Relaxed structures from a DFT study of interstitial C near the interface of SiO2 on the polar faces of 4H-SiC

They can include metastable forms and reference structures, such as a clean host or a free molecule. Learned potentials proposed many of the starting structures, and made any amorphous part.

A periodic cell (C92H8O63Si120), relaxed in r2SCAN:
283
Lattice="11.0972 0 0 -0.4268 11.089 0 -0.8096 0.6209 25.9901" pbc="T T T"
C 4.139 4.661 0.577
C 3.2 7.641 0.614
C 7.991 1.073 0.742
C 4.97 1.656 0.663
C 6.203 6.899 0.715
C 8.31 9.065 0.702
C 10.886 0.146 0.762
C 1.918 2.39 0.809
C 10.047 3.082 0.788
C 7.074 3.922 0.804
C 1.003 5.332 0.755
C 9.213 6.101 0.825
C 0.214 8.313 0.799
C 5.332 9.842 0.785
C 2.35 10.585 0.758
Si 2.797 5.871 1.183
Si 3.662 2.92 1.253
Si 5.794 5.166 1.341
Si 4.908 8.111 1.333
Si 1.928 8.841 1.335
Si 7.062 10.352 1.274
Si 1.492 0.68 1.401
Si 6.629 2.205 1.363
Si 0.64 3.598 1.393
Si 8.776 4.348 1.405
Si 7.892 7.36 1.367
Si 10.016 9.532 1.373
Si 4.063 11.068 1.369
Si 9.665 1.395 1.495
Si -0.193 6.613 1.453
C 2.778 5.864 3.136
C 6.622 2.175 3.248
C 3.65 2.917 3.182
C 5.766 5.14 3.226
C 7.902 7.348 3.246
C 4.901 8.094 3.219
C 1.93 8.824 3.228
C 7.058 10.336 3.194
C 4.059 11.056 3.248
C 1.494 0.682 3.277
C 9.628 1.412 3.332
C 0.644 3.633 3.272
C 8.765 4.381 3.276
C -0.202 6.599 3.302
C 10.026 9.545 3.258
Si 2.367 4.144 3.829
Si 4.474 6.364 3.835
Si 6.614 8.595 3.841
Si 6.195 0.451 3.866
Si 3.21 1.198 3.867
Si 0.235 1.916 3.926
Si 8.325 2.655 3.897
Si 5.337 3.408 3.857
Si 10.472 4.867 3.902
Si 7.471 5.621 3.872
Si 1.521 7.093 3.856
Si 9.605 7.832 3.897
Si 3.629 9.327 3.867
Si 0.643 10.043 3.885
Si 8.751 10.774 3.898
C 2.362 4.143 5.741
C 4.472 6.362 5.737
C 6.607 8.585 5.741
C 6.188 0.435 5.759
C 3.203 1.189 5.768
C 0.219 1.915 5.799
C 8.317 2.65 5.777
C 5.333 3.399 5.755
C 10.462 4.869 5.779
C 7.464 5.616 5.759
C 1.512 7.091 5.752
C 9.602 7.828 5.778
C 3.624 9.321 5.762
C 0.639 10.044 5.779
C 8.742 10.773 5.78
Si 1.498 0.685 6.407
Si 9.596 1.413 6.391
Si 6.604 2.155 6.384
Si 3.631 2.91 6.392
Si 0.658 3.646 6.387
Si 8.747 4.379 6.382
Si 5.749 5.13 6.369
Si 2.78 5.861 6.387
Si -0.199 6.598 6.377
Si 7.882 7.348 6.371
Si 4.901 8.085 6.376
Si 1.924 8.815 6.393
Si 10.027 9.55 6.405
Si 7.033 10.296 6.399
Si 4.054 11.043 6.395
C 7.873 7.349 8.246
C 1.489 0.685 8.295
C 9.588 1.406 8.263
C 6.594 2.142 8.266
C 3.625 2.901 8.29
C 0.655 3.643 8.264
C 8.742 4.373 8.258
C 5.739 5.128 8.251
C 2.77 5.857 8.284
C -0.203 6.598 8.253
C 4.898 8.08 8.27
C 1.917 8.812 8.282
C 10.022 9.552 8.288
C 7.026 10.296 8.291
C 4.046 11.035 8.29
Si 7.002 3.872 8.846
Si 9.172 6.13 8.836
Si 7.884 0.933 8.922
Si 4.894 1.666 8.943
Si 1.92 2.415 8.927
Si 10.048 3.121 8.856
Si 4.044 4.623 8.921
Si 1.061 5.362 8.914
Si 6.174 6.847 8.896
Si 3.199 7.582 8.919
Si 0.207 8.317 8.907
Si 8.307 9.062 8.911
Si 5.319 9.799 8.926
Si 2.34 10.537 8.917
Si -0.655 11.281 8.914
C 10.051 3.106 10.716
C 6.986 3.859 10.698
C 9.164 6.13 10.684
C 7.881 0.933 10.833
C 1.91 2.42 10.831
C 4.042 4.621 10.827
C 1.053 5.355 10.821
C 6.17 6.841 10.794
C 3.196 7.582 10.822
C 0.196 8.307 10.798
C 8.299 9.056 10.805
C 5.313 9.795 10.829
C 2.327 10.535 10.803
C -0.666 11.286 10.806
C 4.884 1.66 10.87
Si 8.733 4.365 11.112
Si 1.474 0.686 11.413
Si 5.773 5.103 11.4
Si 2.766 5.857 11.449
Si -0.256 6.573 11.406
Si 7.885 7.31 11.4
Si 1.899 8.811 11.423
Si 10.015 9.554 11.406
Si 7.022 10.289 11.447
Si 9.588 1.437 11.461
Si 6.607 2.173 11.461
Si 3.604 2.91 11.498
Si 0.603 3.631 11.453
Si 4.903 8.072 11.469
Si 4.019 11.007 11.477
C 8.733 4.345 12.836
C 1.472 0.684 13.27
C 5.811 5.087 13.284
C 2.778 5.869 13.346
C -0.29 6.542 13.309
C 7.898 7.278 13.298
C 1.874 8.804 13.297
C 10.011 9.566 13.277
C 7.016 10.285 13.335
C 9.579 1.46 13.44
C 6.613 2.179 13.401
C 0.557 3.63 13.397
C 4.914 8.061 13.413
C 4.006 10.983 13.391
C 3.579 2.924 13.456
Si 7.633 5.445 13.813
Si 8.351 2.885 13.896
Si 10.193 4.799 13.858
Si 4.541 6.304 13.924
Si 1.418 7.079 13.896
Si 9.592 7.824 13.866
Si 0.613 10.051 13.89
Si 8.723 10.785 13.941
Si 6.151 0.422 13.959
Si 3.156 1.151 13.964
Si 0.222 1.882 13.993
Si 5.338 3.417 13.97
Si 2.241 4.2 14.008
Si 6.655 8.532 13.972
Si 3.549 9.22 14.039
C 8.72 4.415 15.16
H 1.264 7.156 15.342
O 9.529 7.961 15.5
O 0.662 10.216 15.537
O 2.948 1.031 15.598
O 5.473 3.623 15.606
O 1.968 4.493 15.609
O 4.735 6.162 15.559
O 6.974 8.568 15.607
O 8.72 10.529 15.575
O 5.546 11.455 15.568
O 0.424 1.67 15.657
O 3.317 8.931 15.658
Si 8.469 9.019 16.145
Si 1.52 0.549 16.224
H 8.703 4.456 16.245
Si 5.118 4.908 16.524
H 10.359 1.758 17.046
Si 6.154 0.696 17.12
Si 2.333 5.123 17.054
O 2.385 6.738 17.108
Si 3.051 8.225 17.111
O 7.386 1.728 17.215
O 3.805 4.555 17.402
O 4.836 1.41 17.743
O 6.184 5.288 17.668
O 8.707 8.974 17.719
O 4.508 8.133 17.799
O 1.192 11.493 17.826
O 9.951 1.523 17.892
O 6.026 10.37 17.858
O 2.072 9.099 18.06
O 1.366 4.497 18.186
Si 8.52 2.109 18.296
O 8.563 3.734 18.407
O 8.827 6.45 18.582
Si 5.527 9.044 18.647
Si 8.344 7.963 18.924
Si 1.438 10.306 18.931
Si 4.473 2.179 19.125
O 6.74 8.075 19.088
O 2.898 2.534 19.188
Si 5.771 5.024 19.253
O 5.374 3.468 19.402
Si 8.567 5.045 19.356
Si 1.752 3.613 19.498
O 0.015 9.979 19.61
O 8.067 1.385 19.676
H 4.73 5.92 19.744
O 0.406 2.897 20.046
O 4.783 9.545 19.975
O 7.138 5.208 20.099
O 2.434 10.64 20.187
O 4.871 1.154 20.302
O 9.074 8.471 20.264
O 9.702 4.813 20.461
O 2.292 4.632 20.668
Si 3.988 10.746 20.683
Si 10.059 9.642 20.787
Si -0.657 3.532 21.11
Si 8.577 1.094 21.179
O 9.164 10.917 21.223
O 9.408 2.417 21.622
O 0.991 6.728 21.626
Si 1.475 5.211 21.94
O 7.278 0.862 22.123
O -0.235 9.055 22.075
O 4.463 10.634 22.231
O 0.23 4.216 22.267
Si 0.215 7.652 22.718
Si 5.588 11.492 23.046
O 9.992 6.831 23.211
C 2.307 5.085 23.641
O 5.22 1.559 23.803
O 1.285 7.834 23.939
O 8.844 4.51 24.113
O 9.777 2.083 24.302
O 4.362 3.752 24.306
O 1.672 4.302 24.343
O 5.208 6.049 24.324
O 3.999 8.222 24.277
O 6.733 8.306 24.27
O 2.366 10.123 24.324
O 8.741 10.437 24.33
O 6.179 10.684 24.302
O 0.036 11.313 24.328
O 2.684 1.626 24.38
Si 9.576 5.937 24.489
Si 3.845 5.213 24.717
Si 2.488 8.571 24.75
Si 4.142 2.242 24.768
Si 5.394 7.572 24.837
Si 7.355 9.727 24.838
Si 10.094 0.598 24.884
Si 1.536 11.366 24.905
Si 8.817 3.166 25.048
O 7.462 2.183 25.332
O -0.126 5.812 25.325
O 8.504 6.798 25.359
H 1.023 3 25.711
H 6.299 4.534 25.701
H -0.627 8.88 25.694
H 4.488 10.477 25.683

A periodic cell (C92H8O63Si120, charge +1, net moment 1 μB), relaxed in r2SCAN:
283
Lattice="11.0972 0 0 -0.4268 11.089 0 -0.8096 0.6209 25.9901" pbc="T T T"
C 4.082 4.647 0.495
C 4.952 1.654 0.632
C 1.908 2.387 0.747
C 0.973 5.305 0.657
C 6.231 6.849 0.723
C 3.257 7.645 0.656
C 8.31 9.035 0.709
C 10.88 0.115 0.763
C 7.978 1.021 0.764
C 10.021 3.043 0.776
C 7.057 3.885 0.769
C 9.202 6.05 0.841
C 0.222 8.293 0.796
C 5.343 9.825 0.806
C 2.349 10.572 0.753
Si 2.775 5.853 1.148
Si 3.643 2.904 1.237
Si 5.772 5.125 1.3
Si 1.932 8.834 1.344
Si 7.071 10.319 1.31
Si 1.483 0.671 1.384
Si 6.618 2.172 1.353
Si 0.618 3.58 1.358
Si 8.755 4.307 1.415
Si -0.201 6.584 1.416
Si 7.906 7.327 1.387
Si 4.964 8.088 1.385
Si 10.017 9.505 1.387
Si 4.066 11.059 1.365
Si 9.654 1.36 1.511
C 2.764 5.848 3.101
C 6.612 2.151 3.236
C 3.639 2.904 3.156
C 0.636 3.617 3.239
C 5.748 5.11 3.193
C 4.916 8.074 3.241
C 1.933 8.809 3.224
C 7.061 10.309 3.214
C 4.058 11.042 3.239
C 1.491 0.674 3.257
C 9.624 1.388 3.337
C 8.751 4.348 3.275
C -0.201 6.572 3.271
C 7.905 7.323 3.254
C 10.027 9.523 3.262
Si 5.328 3.386 3.848
Si 2.355 4.129 3.814
Si 4.467 6.338 3.825
Si 1.514 7.075 3.845
Si 6.192 0.431 3.872
Si 3.205 1.183 3.86
Si 0.231 1.902 3.92
Si 8.315 2.629 3.903
Si 10.463 4.846 3.89
Si 7.458 5.594 3.866
Si 9.61 7.806 3.898
Si 6.625 8.573 3.867
Si 3.631 9.312 3.871
Si 0.643 10.031 3.884
Si 8.753 10.752 3.913
C 5.327 3.382 5.743
C 2.356 4.129 5.724
C 4.466 6.343 5.725
C 1.508 7.075 5.739
C 6.185 0.419 5.758
C 3.2 1.176 5.758
C 0.217 1.902 5.791
C 8.31 2.63 5.776
C 10.457 4.852 5.766
C 7.455 5.597 5.75
C 9.604 7.808 5.774
C 6.608 8.567 5.752
C 3.624 9.307 5.759
C 0.639 10.033 5.773
C 8.742 10.756 5.786
Si 1.496 0.673 6.407
Si 9.594 1.398 6.395
Si 6.598 2.139 6.387
Si 3.625 2.896 6.389
Si 0.653 3.632 6.384
Si 8.741 4.361 6.379
Si 5.742 5.112 6.367
Si 2.774 5.846 6.384
Si -0.2 6.579 6.377
Si 7.882 7.327 6.375
Si 4.898 8.068 6.378
Si 1.922 8.8 6.393
Si 10.028 9.533 6.407
Si 7.031 10.281 6.408
Si 4.051 11.029 6.397
C 5.734 5.115 8.247
C -0.203 6.584 8.249
C 7.872 7.334 8.245
C 1.487 0.674 8.292
C 9.586 1.396 8.262
C 6.589 2.131 8.265
C 3.621 2.89 8.286
C 0.653 3.632 8.26
C 8.739 4.361 8.252
C 2.767 5.844 8.279
C 4.894 8.066 8.269
C 1.915 8.799 8.279
C 10.021 9.539 8.286
C 7.023 10.284 8.293
C 4.042 11.024 8.289
Si 6.999 3.862 8.846
Si 9.171 6.116 8.836
Si 7.881 0.923 8.924
Si 4.889 1.656 8.946
Si 1.917 2.405 8.93
Si 10.047 3.111 8.858
Si 4.04 4.612 8.924
Si 1.06 5.349 8.917
Si 6.171 6.834 8.896
Si 3.195 7.568 8.922
Si 0.205 8.303 8.908
Si 8.305 9.049 8.911
Si 5.315 9.787 8.928
Si 2.337 10.526 8.92
Si -0.656 11.27 8.915
C 10.052 3.1 10.717
C 6.984 3.852 10.696
C 9.163 6.122 10.682
C 7.879 0.927 10.831
C 1.908 2.413 10.835
C 4.038 4.613 10.831
C 1.053 5.346 10.825
C 6.166 6.833 10.792
C 3.191 7.57 10.826
C 0.193 8.298 10.795
C 8.296 9.049 10.803
C 5.308 9.786 10.829
C 2.325 10.527 10.806
C -0.667 11.278 10.804
C 4.88 1.654 10.873
Si 8.732 4.358 11.115
Si 1.471 0.679 11.418
Si 5.77 5.096 11.403
Si -0.258 6.564 11.406
Si 7.881 7.302 11.397
Si 1.894 8.802 11.425
Si 10.014 9.547 11.404
Si 7.019 10.283 11.445
Si 9.587 1.431 11.46
Si 6.605 2.167 11.462
Si 3.6 2.904 11.508
Si 0.604 3.625 11.465
Si 2.763 5.846 11.465
Si 4.898 8.062 11.471
Si 4.019 11 11.483
C 8.732 4.341 12.838
C 1.469 0.681 13.276
C 5.809 5.083 13.286
C -0.292 6.536 13.307
C 7.893 7.274 13.291
C 1.868 8.799 13.298
C 10.01 9.563 13.273
C 7.012 10.283 13.331
C 9.578 1.458 13.436
C 6.612 2.178 13.398
C 0.559 3.628 13.418
C 2.775 5.86 13.373
C 4.908 8.056 13.414
C 4.008 10.981 13.403
C 3.576 2.923 13.47
Si 7.63 5.442 13.813
Si 8.349 2.882 13.896
Si 10.189 4.796 13.865
Si 4.544 6.301 13.938
Si 1.412 7.076 13.905
Si 9.589 7.819 13.853
Si 0.61 10.048 13.895
Si 8.721 10.785 13.93
Si 6.156 0.426 13.967
Si 3.156 1.149 13.97
Si 0.217 1.878 14.003
Si 5.339 3.414 13.975
Si 6.649 8.53 13.961
Si 3.543 9.218 14.037
Si 2.239 4.194 14.053
C 8.714 4.412 15.163
H 1.244 7.152 15.35
O 9.524 7.955 15.485
O 0.66 10.217 15.545
O 6.015 0.408 15.583
O 2.948 1.033 15.605
O 5.487 3.622 15.611
O 4.768 6.164 15.573
O 6.965 8.571 15.596
O 8.719 10.534 15.565
O 0.412 1.664 15.669
O 1.977 4.466 15.675
O 3.294 8.939 15.655
Si 8.463 9.02 16.113
Si 1.52 0.553 16.226
H 8.695 4.455 16.248
Si 5.158 4.91 16.535
Si 6.176 0.739 17.138
H 10.369 1.692 17.12
Si 2.37 5.122 17.11
O 2.39 6.737 17.105
Si 3.01 8.24 17.104
O 7.411 1.774 17.276
O 3.854 4.57 17.434
O 4.851 1.464 17.746
O 6.249 5.269 17.671
O 8.704 8.963 17.684
O 1.631 0.431 17.834
O 4.453 8.187 17.81
O 6.021 10.405 17.882
O 9.964 1.49 17.977
O 2.002 9.091 18.049
O 1.474 4.575 18.35
Si 8.553 2.145 18.354
O 8.699 3.764 18.483
Si 5.513 9.059 18.634
O 8.915 6.465 18.667
Si 8.299 7.953 18.864
Si 1.434 10.323 18.926
O 6.695 8.009 18.975
Si 4.53 2.207 19.151
O 2.968 2.597 19.308
Si 5.855 5.028 19.263
O 5.462 3.472 19.438
Si 8.671 5.059 19.451
O 0.002 10.023 19.623
Si 1.849 3.688 19.662
O 8.053 1.487 19.75
H 4.81 5.922 19.752
O 4.84 9.535 20.017
O 7.213 5.216 20.134
O 0.499 2.969 20.208
O 8.909 8.593 20.203
O 2.463 10.629 20.167
O 4.928 1.141 20.29
O 9.784 4.853 20.61
Si 9.943 9.72 20.692
Si 4.018 10.747 20.678
O 2.377 4.641 20.915
Si 8.571 1.188 21.239
O 9.153 11.005 21.237
Si -0.571 3.569 21.276
O 9.447 2.471 21.711
O 0.797 6.582 21.692
O -0.489 8.933 21.962
O 7.283 0.943 22.195
Si 1.549 5.201 22.183
O 4.456 10.682 22.245
Si -0.325 7.441 22.445
O 0.338 4.156 22.522
O 9.567 6.597 23.055
Si 5.586 11.516 23.074
O 2.422 5.604 23.525
C 1.726 7.851 23.747
O 5.224 1.589 23.855
O 0.517 7.819 23.928
O 8.711 4.363 24.088
O 4.043 3.748 24.169
O 9.79 2.026 24.314
O 4.986 6.103 24.27
O 6.858 8.226 24.283
O 2.384 10.14 24.316
O 8.748 10.389 24.326
O 6.181 10.635 24.284
O 0.024 11.23 24.322
O 2.624 1.61 24.36
O 4.318 8.528 24.366
Si 9.44 5.774 24.46
Si 3.64 5.221 24.603
Si 4.073 2.251 24.741
Si 7.363 9.696 24.839
Si 5.499 7.534 24.857
Si 2.844 8.726 24.911
Si 1.507 11.356 24.914
Si 9.664 11.63 24.892
Si 8.781 3.06 25.06
O -0.179 5.685 25.2
O 7.459 2.067 25.347
O 8.447 6.653 25.377
H 1.019 3.01 25.642
H 6.288 4.49 25.664
H -0.625 8.891 25.691
H 4.567 10.481 25.705

A periodic cell (C92H8O63Si120, charge +1, net moment 1 μB), relaxed in r2SCAN:
283
Lattice="11.0972 0 0 -0.4268 11.089 0 -0.8096 0.6209 25.9901" pbc="T T T"
C 3.203 7.622 0.617
C 8.003 1.058 0.741
C 4.971 1.646 0.67
C 4.156 4.637 0.678
C 1.026 5.312 0.744
C 6.205 6.881 0.741
C 8.311 9.054 0.701
C 10.892 0.131 0.765
C 1.942 2.399 0.785
C 10.06 3.068 0.793
C 7.081 3.904 0.822
C 9.227 6.082 0.828
C 0.218 8.299 0.803
C 5.34 9.826 0.794
C 2.355 10.567 0.769
Si 2.796 5.87 1.226
Si 3.673 2.884 1.317
Si 7.069 10.338 1.288
Si 1.499 0.672 1.395
Si 6.642 2.181 1.375
Si 0.651 3.59 1.401
Si 8.793 4.332 1.419
Si 5.829 5.161 1.415
Si 7.907 7.348 1.373
Si 4.911 8.1 1.353
Si 1.928 8.825 1.351
Si 10.021 9.518 1.381
Si 4.069 11.046 1.382
Si 9.674 1.379 1.504
Si -0.181 6.598 1.452
C 3.658 2.898 3.21
C 2.788 5.853 3.156
C 7.915 7.332 3.249
C 4.908 8.079 3.23
C 1.938 8.81 3.236
C 7.066 10.322 3.201
C 1.503 0.676 3.27
C 9.636 1.397 3.336
C 6.63 2.158 3.253
C 0.656 3.619 3.274
C 8.776 4.366 3.284
C 5.782 5.126 3.266
C -0.186 6.581 3.3
C 10.033 9.532 3.26
C 4.067 11.042 3.255
Si 6.203 0.434 3.88
Si 3.215 1.177 3.887
Si 0.243 1.902 3.934
Si 8.335 2.64 3.909
Si 5.35 3.389 3.883
Si 2.373 4.131 3.851
Si 10.483 4.853 3.912
Si 7.491 5.61 3.896
Si 4.483 6.355 3.861
Si 1.527 7.082 3.874
Si 9.618 7.817 3.904
Si 6.625 8.581 3.853
Si 3.636 9.313 3.882
Si 0.649 10.034 3.89
Si 8.759 10.76 3.909
C 6.615 8.57 5.747
C 6.194 0.421 5.767
C 3.208 1.173 5.777
C 0.226 1.902 5.803
C 8.323 2.637 5.783
C 5.342 3.384 5.769
C 2.369 4.13 5.751
C 10.471 4.855 5.784
C 7.476 5.604 5.772
C 4.48 6.349 5.751
C 1.518 7.079 5.761
C 9.611 7.814 5.781
C 3.631 9.307 5.77
C 0.645 10.033 5.78
C 8.749 10.759 5.786
Si 1.503 0.67 6.417
Si 9.603 1.398 6.4
Si 6.613 2.14 6.399
Si 3.637 2.894 6.406
Si 0.663 3.632 6.397
Si 8.755 4.365 6.394
Si 5.758 5.117 6.383
Si 2.785 5.849 6.401
Si -0.193 6.585 6.388
Si 7.891 7.336 6.384
Si 4.909 8.073 6.39
Si 1.929 8.803 6.403
Si 10.034 9.537 6.413
Si 7.04 10.282 6.411
Si 4.061 11.028 6.408
C 1.493 0.671 8.3
C 9.592 1.392 8.268
C 6.6 2.128 8.274
C 3.631 2.886 8.296
C 0.659 3.629 8.268
C 8.746 4.36 8.264
C 5.745 5.115 8.259
C 2.775 5.845 8.291
C -0.199 6.586 8.258
C 7.878 7.337 8.254
C 4.905 8.068 8.277
C 1.921 8.801 8.286
C 10.026 9.539 8.293
C 7.031 10.282 8.299
C 4.051 11.021 8.297
Si 9.176 6.117 8.845
Si 7.889 0.919 8.932
Si 1.924 2.401 8.932
Si 10.051 3.107 8.862
Si 7.006 3.859 8.856
Si 4.051 4.61 8.928
Si 1.064 5.349 8.919
Si 6.179 6.834 8.908
Si 3.204 7.572 8.924
Si 0.211 8.304 8.915
Si 8.311 9.049 8.921
Si 5.324 9.786 8.937
Si 2.345 10.525 8.926
Si -0.651 11.268 8.922
Si 4.9 1.651 8.951
C 10.05 3.092 10.716
C 6.987 3.846 10.705
C 9.166 6.118 10.691
C 7.883 0.921 10.84
C 1.913 2.406 10.83
C 4.047 4.607 10.826
C 1.054 5.343 10.82
C 6.172 6.829 10.804
C 3.2 7.574 10.82
C 0.198 8.295 10.802
C 8.301 9.044 10.813
C 5.316 9.782 10.838
C 2.33 10.523 10.809
C -0.664 11.273 10.811
C 4.889 1.644 10.873
Si 8.735 4.353 11.119
Si 1.476 0.673 11.417
Si 0.602 3.617 11.446
Si 5.775 5.091 11.41
Si 2.77 5.849 11.436
Si -0.255 6.56 11.41
Si 7.887 7.298 11.411
Si 1.901 8.799 11.427
Si 10.017 9.541 11.414
Si 9.59 1.424 11.466
Si 6.609 2.16 11.47
Si 3.61 2.893 11.492
Si 4.904 8.06 11.479
Si 7.024 10.277 11.457
Si 4.022 10.992 11.488
C 8.732 4.333 12.842
C 1.471 0.67 13.273
C 5.811 5.076 13.297
C 2.783 5.861 13.318
C -0.29 6.53 13.314
C 7.898 7.267 13.309
C 1.873 8.79 13.3
C 10.01 9.553 13.284
C 7.015 10.274 13.344
C 9.579 1.448 13.441
C 6.613 2.168 13.411
C 3.584 2.906 13.439
C 0.557 3.614 13.38
C 4.911 8.048 13.425
C 4.005 10.969 13.406
Si 7.635 5.433 13.823
Si 8.352 2.873 13.901
Si 2.251 4.184 13.947
Si 10.197 4.785 13.857
Si 4.535 6.291 13.928
Si 1.422 7.061 13.887
Si 9.592 7.812 13.877
Si 0.612 10.038 13.893
Si 8.723 10.776 13.945
Si 6.151 0.412 13.971
Si 3.154 1.14 13.966
Si 0.221 1.871 13.99
Si 5.333 3.405 13.976
Si 6.653 8.521 13.981
Si 3.543 9.203 14.054
C 8.727 4.4 15.165
H 1.281 7.129 15.334
O 2.003 4.496 15.53
O 9.525 7.955 15.512
O 0.662 10.204 15.54
O 5.979 0.371 15.582
O 2.94 1.029 15.602
O 5.436 3.611 15.617
O 4.692 6.144 15.57
O 6.968 8.564 15.618
O 8.719 10.526 15.581
O 0.411 1.658 15.657
O 3.292 8.897 15.674
Si 8.463 9.017 16.149
Si 1.511 0.542 16.22
H 8.716 4.443 16.249
Si 5.069 4.89 16.537
H 10.315 1.705 17.032
Si 2.284 5.093 16.988
Si 6.124 0.716 17.133
O 2.323 6.705 17.142
Si 2.997 8.199 17.126
O 7.355 1.75 17.256
O 3.746 4.545 17.417
O 4.803 1.456 17.729
O 6.139 5.267 17.684
O 8.687 8.987 17.728
O 4.443 8.134 17.844
O 1.173 11.488 17.827
O 9.923 1.519 17.899
O 1.214 4.317 17.932
O 5.96 10.391 17.891
O 2.004 9.073 18.068
Si 8.509 2.145 18.304
O 8.6 3.77 18.405
O 8.817 6.48 18.631
Si 5.477 9.051 18.668
Si 8.306 7.992 18.935
Si 1.401 10.299 18.933
Si 4.419 2.198 19.115
O 6.7 8.079 19.08
O 2.832 2.524 19.184
Si 1.619 3.559 19.299
Si 5.747 5.031 19.273
Si 8.565 5.063 19.374
O 5.287 3.497 19.45
O -0.023 10.004 19.633
O 8.053 1.499 19.722
H 4.742 5.961 19.78
O 0.343 2.871 20.023
O 4.771 9.545 20.026
O 7.129 5.179 20.111
O 2.076 4.824 20.249
O 2.406 10.624 20.188
O 4.825 1.163 20.28
O 9.008 8.527 20.283
O 9.711 4.838 20.493
Si 3.957 10.76 20.687
Si 9.993 9.702 20.788
Si -0.654 3.541 21.125
Si 8.549 1.17 21.214
O 9.117 10.986 21.223
Si 1.353 5.375 21.546
O 0.877 6.902 21.511
O 9.417 2.465 21.704
O -0.35 9.142 22.12
O 7.25 0.942 22.159
O 0.354 4.282 22.208
O 4.421 10.708 22.248
Si 0.146 7.749 22.719
C 2.74 5.512 22.787
Si 5.562 11.539 23.062
O 10.009 6.816 23.213
O 5.226 1.631 23.843
O 1.243 7.94 23.9
O 2.59 5.718 23.973
O 8.901 4.481 24.105
O 9.836 2.068 24.321
O 4.033 3.741 24.27
O 3.983 8.133 24.278
O 6.723 8.282 24.296
O 8.71 10.442 24.323
O 6.144 10.67 24.286
O 0.032 11.222 24.345
O 2.635 1.591 24.383
O 5.226 5.981 24.408
O 2.442 10.126 24.357
Si 9.637 5.902 24.493
Si 4.077 2.213 24.786
Si 2.487 8.566 24.755
Si 7.33 9.729 24.838
Si 5.395 7.546 24.872
Si 1.528 11.318 24.923
Si 9.671 11.655 24.892
Si 3.946 5.158 24.957
Si 8.854 3.143 25.055
O 7.497 2.16 25.328
O -0.033 5.722 25.293
O 8.578 6.77 25.366
H 1.072 3.031 25.679
H 6.341 4.526 25.72
H -0.617 8.872 25.697
H 4.494 10.46 25.692
